Relaxed structures from a DFT study of aniline adsorbed on hydroxylated bixbyite Y2O3(111), with 3.1 bridging OH per nm²

They can include metastable forms and reference structures, such as a clean host or a free molecule. Learned potentials proposed many of the starting structures, and made any amorphous part.

A slab (C6H19NO78Y48), relaxed in r2SCAN+rVV10 with the first 49 atoms held:
152
Lattice="14.9658 0 0 -7.4829 12.9608 0 0 0 32" pbc="T T F"
H -1.825 3.313 5.002
H 5.525 9.718 5.001
H -3.696 12.884 5
H 0.259 6.599 5.153
H -1.896 9.438 5.152
H 1.629 9.884 5.155
O -1.912 3.443 5.949
O 5.454 9.578 5.948
O -3.539 12.895 5.947
O 0.044 6.606 6.089
O -1.782 9.615 6.089
O 1.737 9.692 6.09
O 3.625 6.319 6.573
O -3.821 6.657 6.573
O 0.195 12.936 6.573
O 10.947 0.073 6.771
O 9.253 3.142 6.771
O 2.075 3.438 6.77
O 5.58 3.372 6.772
O 7.615 6.438 6.772
O 9.425 9.44 6.77
Y -1.958 5.545 7.085
Y 3.656 8.487 7.086
Y -1.699 11.879 7.085
Y 3.739 2.058 7.239
Y 7.326 2.067 7.162
Y 11.31 2.204 7.24
Y 9.509 5.306 7.162
Y 5.612 5.577 7.162
Y 7.397 8.688 7.24
Y 1.765 5.472 7.426
Y -0.001 8.637 7.362
Y -3.624 8.691 7.426
Y 1.857 11.748 7.427
Y 0.221 2.395 7.503
Y -5.519 11.567 7.505
Y 5.295 11.95 7.504
O 1.839 0.818 7.775
O 13.335 1.179 7.775
O 7.274 10.954 7.776
O 5.481 0.798 8.087
O 11.531 4.343 8.086
O -0.264 4.528 8.118
O 5.435 7.81 8.087
O 3.69 10.464 8.118
O -3.429 10.92 8.118
O -1.657 7.545 8.301
O 1.773 7.75 8.301
O -0.12 10.617 8.302
O 7.565 2.324 9.297
O 5.707 5.244 9.3
O 9.173 5.394 9.299
O 11.039 1.936 9.47
O 3.639 2.43 9.472
O 7.769 8.591 9.474
O 2.035 5.141 9.638
O -4.034 8.623 9.645
O 2.005 12.154 9.637
O 0.231 2.151 9.741
O -5.731 11.675 9.744
O 5.496 12.083 9.741
Y 2.101 0.939 10.116
Y 13.095 1.347 10.114
Y 7.247 10.666 10.115
Y 5.619 1.335 10.185
Y 11.001 4.205 10.187
Y 5.827 7.424 10.189
Y 0.001 4.323 10.34
Y -3.734 10.788 10.346
Y 3.727 10.807 10.338
Y 7.482 4.322 10.354
Y 9.139 1.234 10.451
Y 3.978 4.427 10.46
Y 1.87 7.252 10.516
Y 9.336 7.3 10.459
Y -2.119 7.704 10.54
Y 0.258 10.955 10.527
O -0.259 6.495 10.917
O 1.969 9.48 10.861
O -1.71 9.934 10.921
O 4.026 0.01 11.019
O 12.94 3.476 11.015
O 5.469 9.47 11.017
O 7.2 0.078 11.167
O 11.311 6.204 11.175
O 3.945 6.68 11.166
O 5.79 3.222 11.378
O 9.28 3.404 11.372
O 7.379 6.334 11.378
O 13.18 0.877 12.356
O 1.643 1.092 12.352
O 7.599 10.988 12.35
O 9.568 0.852 12.524
O 3.442 4.244 12.542
O 9.447 7.855 12.53
O 0.276 4.168 12.576
O -3.989 10.621 12.595
O 3.699 11.115 12.606
O 1.653 7.351 12.833
O -1.894 7.856 12.88
O 0.308 10.719 12.878
Y 2.182 9.504 13.097
Y -1.85 10.073 13.148
Y -1.75 3.174 13.221
Y -0.283 6.291 13.157
Y 5.609 9.859 13.222
Y -3.862 12.885 13.226
Y 7.478 12.959 13.292
Y 7.597 0.03 13.408
Y 3.689 6.358 13.412
Y -3.798 6.59 13.433
Y 9.369 3.073 13.52
Y 5.449 3.314 13.528
Y 7.635 6.581 13.529
Y 11.311 0.194 13.578
Y 1.972 3.071 13.576
Y 9.153 9.704 13.576
O 7.363 2.229 13.905
O -2.11 5.208 13.863
O 9.372 5.264 13.898
O 5.727 5.47 13.904
O 4.043 8.499 13.866
O -1.907 12.194 13.864
O 3.821 1.946 14.094
O 11.361 2.346 14.096
O 7.248 8.672 14.079
O -0.045 2.033 14.568
O 5.727 11.907 14.571
O -5.706 11.975 14.566
O 2.184 5.064 14.826
O -4.358 8.432 14.872
O 1.947 12.66 15.031
H -0.268 2.039 15.502
H 5.852 11.727 15.506
H -5.592 12.166 15.5
N 1.974 9.97 15.61
H 1.954 11.007 15.618
H 9.353 0.253 15.814
H 2.158 5.115 15.784
H -4.256 8.424 15.824
H 1.794 7.358 15.946
C 0.82 9.273 15.929
H 2.851 9.526 15.851
C 0.848 7.877 16.05
C -0.411 9.935 16.042
H -0.453 11.016 15.959
C -0.323 7.164 16.278
C -1.574 9.211 16.276
H -0.284 6.083 16.369
C -1.543 7.823 16.39
H -2.511 9.747 16.372
H -2.448 7.255 16.559

A slab (C6H19NO78Y48), relaxed in r2SCAN+rVV10 with the first 49 atoms held:
152
Lattice="14.9658 0 0 -7.4829 12.9608 0 0 0 32" pbc="T T F"
H -1.825 3.313 5.002
H 5.525 9.718 5.001
H -3.696 12.884 5
H 0.259 6.599 5.153
H -1.896 9.438 5.152
H 1.629 9.884 5.155
O -1.912 3.443 5.949
O 5.454 9.578 5.948
O -3.539 12.895 5.947
O 0.044 6.606 6.089
O -1.782 9.615 6.089
O 1.737 9.692 6.09
O 3.625 6.319 6.573
O -3.821 6.657 6.573
O 0.195 12.936 6.573
O 10.947 0.073 6.771
O 9.253 3.142 6.771
O 2.075 3.438 6.77
O 5.58 3.372 6.772
O 7.615 6.438 6.772
O 9.425 9.44 6.77
Y -1.958 5.545 7.085
Y 3.656 8.487 7.086
Y -1.699 11.879 7.085
Y 3.739 2.058 7.239
Y 7.326 2.067 7.162
Y 11.31 2.204 7.24
Y 9.509 5.306 7.162
Y 5.612 5.577 7.162
Y 7.397 8.688 7.24
Y 1.765 5.472 7.426
Y -0.001 8.637 7.362
Y -3.624 8.691 7.426
Y 1.857 11.748 7.427
Y 0.221 2.395 7.503
Y -5.519 11.567 7.505
Y 5.295 11.95 7.504
O 1.839 0.818 7.775
O 13.335 1.179 7.775
O 7.274 10.954 7.776
O 5.481 0.798 8.087
O 11.531 4.343 8.086
O -0.264 4.528 8.118
O 5.435 7.81 8.087
O 3.69 10.464 8.118
O -3.429 10.92 8.118
O -1.657 7.545 8.301
O 1.773 7.75 8.301
O -0.12 10.617 8.302
O 7.568 2.315 9.3
O 5.702 5.242 9.3
O 9.166 5.384 9.297
O 11.037 1.931 9.473
O 3.637 2.429 9.475
O 7.765 8.587 9.47
O 2.028 5.153 9.645
O -4.05 8.615 9.636
O 2.009 12.149 9.639
O 0.233 2.156 9.742
O -5.734 11.675 9.742
O 5.501 12.081 9.741
Y 2.101 0.939 10.114
Y 13.098 1.345 10.115
Y 7.247 10.662 10.115
Y 5.618 1.331 10.188
Y 10.995 4.193 10.185
Y 5.819 7.419 10.188
Y 0.002 4.329 10.345
Y -3.745 10.78 10.337
Y 3.735 10.795 10.339
Y 7.477 4.314 10.354
Y 9.138 1.227 10.462
Y 3.97 4.432 10.462
Y 1.865 7.272 10.542
Y 9.323 7.292 10.451
Y -2.138 7.701 10.527
Y 0.262 10.95 10.516
O -0.269 6.508 10.923
O 1.983 9.487 10.918
O -1.717 9.92 10.859
O 12.939 3.476 11.018
O 5.482 9.462 11.015
O -3.457 12.958 11.017
O 7.203 0.072 11.167
O 11.294 6.191 11.167
O 3.932 6.691 11.177
O 5.787 3.219 11.38
O 9.276 3.398 11.379
O 7.373 6.329 11.372
O 1.645 1.082 12.349
O 13.194 0.871 12.351
O 7.611 10.971 12.356
O 9.563 0.854 12.546
O 3.436 4.251 12.534
O 9.439 7.854 12.525
O 0.272 4.188 12.591
O -3.998 10.602 12.605
O 3.735 11.113 12.572
O 0.28 10.712 12.83
O 1.619 7.396 12.882
O -1.957 7.862 12.879
Y -1.845 10.092 13.095
Y -1.751 3.167 13.225
Y -0.316 6.315 13.151
Y 2.171 9.575 13.161
Y 5.605 9.853 13.221
Y -3.865 12.885 13.222
Y 7.483 12.952 13.291
Y 7.609 0.008 13.411
Y 3.666 6.376 13.435
Y 11.137 6.559 13.408
Y 9.366 3.057 13.529
Y 5.444 3.317 13.53
Y 7.614 6.572 13.521
Y 11.318 0.165 13.574
Y 1.978 3.071 13.574
Y 9.138 9.693 13.578
O 7.36 2.218 13.907
O -2.129 5.206 13.864
O 9.349 5.257 13.906
O 5.714 5.481 13.9
O 4.02 8.529 13.867
O -1.905 12.207 13.868
O 3.825 1.938 14.079
O 11.364 2.329 14.096
O 7.248 8.66 14.095
O -0.04 2.027 14.565
O 5.74 11.9 14.567
O -5.697 11.962 14.57
O 2.006 12.273 14.811
O 2.32 4.98 14.855
O -4.46 8.314 15.031
H -0.263 2.03 15.499
H 5.846 11.703 15.502
H -5.603 12.16 15.506
H -3.035 9.156 15.615
N -2.142 9.683 15.605
H 2.23 5.098 15.801
H 10.065 7.971 15.814
H -2.187 10.667 15.839
H 1.979 12.222 15.769
C -0.973 9.019 15.936
H 0.227 10.801 15.937
H -1.876 7.06 15.981
C -0.953 7.623 16.066
C 0.232 9.724 16.056
C 0.242 6.963 16.325
C 1.422 9.051 16.307
H 0.224 5.884 16.438
C 1.438 7.667 16.443
H 2.347 9.611 16.399
H 2.372 7.157 16.637

A slab (C6H19NO78Y48), relaxed in r2SCAN+rVV10 with the first 49 atoms held:
152
Lattice="14.9658 0 0 -7.4829 12.9608 0 0 0 32" pbc="T T F"
H -1.825 3.313 5.002
H 5.525 9.718 5.001
H -3.696 12.884 5
H 0.259 6.599 5.153
H -1.896 9.438 5.152
H 1.629 9.884 5.155
O -1.912 3.443 5.949
O 5.454 9.578 5.948
O -3.539 12.895 5.947
O 0.044 6.606 6.089
O -1.782 9.615 6.089
O 1.737 9.692 6.09
O 3.625 6.319 6.573
O -3.821 6.657 6.573
O 0.195 12.936 6.573
O 10.947 0.073 6.771
O 9.253 3.142 6.771
O 2.075 3.438 6.77
O 5.58 3.372 6.772
O 7.615 6.438 6.772
O 9.425 9.44 6.77
Y -1.958 5.545 7.085
Y 3.656 8.487 7.086
Y -1.699 11.879 7.085
Y 3.739 2.058 7.239
Y 7.326 2.067 7.162
Y 11.31 2.204 7.24
Y 9.509 5.306 7.162
Y 5.612 5.577 7.162
Y 7.397 8.688 7.24
Y 1.765 5.472 7.426
Y -0.001 8.637 7.362
Y -3.624 8.691 7.426
Y 1.857 11.748 7.427
Y 0.221 2.395 7.503
Y -5.519 11.567 7.505
Y 5.295 11.95 7.504
O 1.839 0.818 7.775
O 13.335 1.179 7.775
O 7.274 10.954 7.776
O 5.481 0.798 8.087
O 11.531 4.343 8.086
O -0.264 4.528 8.118
O 5.435 7.81 8.087
O 3.69 10.464 8.118
O -3.429 10.92 8.118
O -1.657 7.545 8.301
O 1.773 7.75 8.301
O -0.12 10.617 8.302
O 7.57 2.32 9.305
O 5.705 5.242 9.307
O 9.174 5.399 9.307
O 11.029 1.929 9.475
O 3.64 2.443 9.477
O 7.78 8.582 9.479
O 2.048 5.156 9.642
O -4.037 8.609 9.645
O 1.996 12.149 9.643
O 0.229 2.147 9.733
O -5.737 11.682 9.738
O 5.503 12.077 9.737
Y 2.101 0.944 10.111
Y 13.093 1.341 10.112
Y 7.252 10.663 10.113
Y 5.618 1.341 10.188
Y 10.995 4.191 10.188
Y 5.845 7.418 10.186
Y 0.006 4.32 10.322
Y -3.737 10.789 10.331
Y 3.728 10.797 10.331
Y 7.485 4.318 10.36
Y 9.131 1.218 10.479
Y 3.975 4.438 10.482
Y 1.881 7.293 10.533
Y 9.348 7.296 10.488
Y -2.101 7.691 10.538
Y 0.224 10.941 10.535
O -0.224 6.485 10.905
O 1.97 9.518 10.916
O -1.75 9.91 10.918
O 4.024 0.022 11.008
O 12.932 3.47 11.01
O 5.489 9.452 11.018
O 7.19 0.069 11.179
O 11.318 6.191 11.188
O 3.955 6.702 11.189
O 5.785 3.23 11.392
O 9.276 3.397 11.389
O 7.393 6.332 11.394
O 13.185 0.861 12.35
O 1.641 1.107 12.35
O 7.615 10.973 12.357
O 0.277 4.121 12.53
O -4.04 10.654 12.544
O 3.768 11.108 12.55
O 9.544 0.84 12.569
O 3.435 4.283 12.583
O 9.478 7.84 12.588
O 1.66 7.445 12.829
O -1.837 7.804 12.849
O 0.201 10.665 12.833
Y -0.202 6.238 13.138
Y -1.759 3.154 13.216
Y 2.144 9.653 13.168
Y 5.626 9.851 13.215
Y -1.949 10.022 13.171
Y -3.866 12.901 13.214
Y 7.481 12.957 13.285
Y 3.663 6.411 13.408
Y -3.734 6.577 13.421
Y 0.093 12.916 13.423
Y 9.362 3.053 13.54
Y 5.455 3.324 13.543
Y 7.649 6.57 13.544
Y 11.306 0.143 13.576
Y 1.952 3.079 13.571
Y 9.183 9.723 13.579
O 7.354 2.202 13.92
O -2.058 5.197 13.873
O 9.397 5.265 13.924
O 5.712 5.495 13.919
O -1.945 12.163 13.863
O 4.01 8.562 13.965
O 3.81 1.968 14.097
O 11.359 2.312 14.096
O 7.279 8.671 14.105
O -0.045 2.029 14.564
O 5.744 11.89 14.566
O -5.701 11.982 14.567
O 1.886 5.227 14.699
O -3.904 8.707 14.717
O 2.005 12.062 14.678
H -0.9 8.183 15.274
H 1.542 7.743 15.353
H -0.279 2.048 15.495
H 5.885 11.707 15.498
H -5.573 12.186 15.497
H 1.851 11.785 15.586
H 1.805 5.33 15.652
H -3.78 8.681 15.669
C -0.246 8.843 15.843
H 3.727 8.805 15.779
C 1.125 8.597 15.878
C -0.803 9.905 16.547
H -1.867 10.106 16.507
C 1.982 9.41 16.643
N 3.329 9.154 16.668
H 3.891 9.862 17.112
C 0.037 10.7 17.326
C 1.399 10.456 17.387
H -0.379 11.526 17.891
H 2.036 11.082 18.005
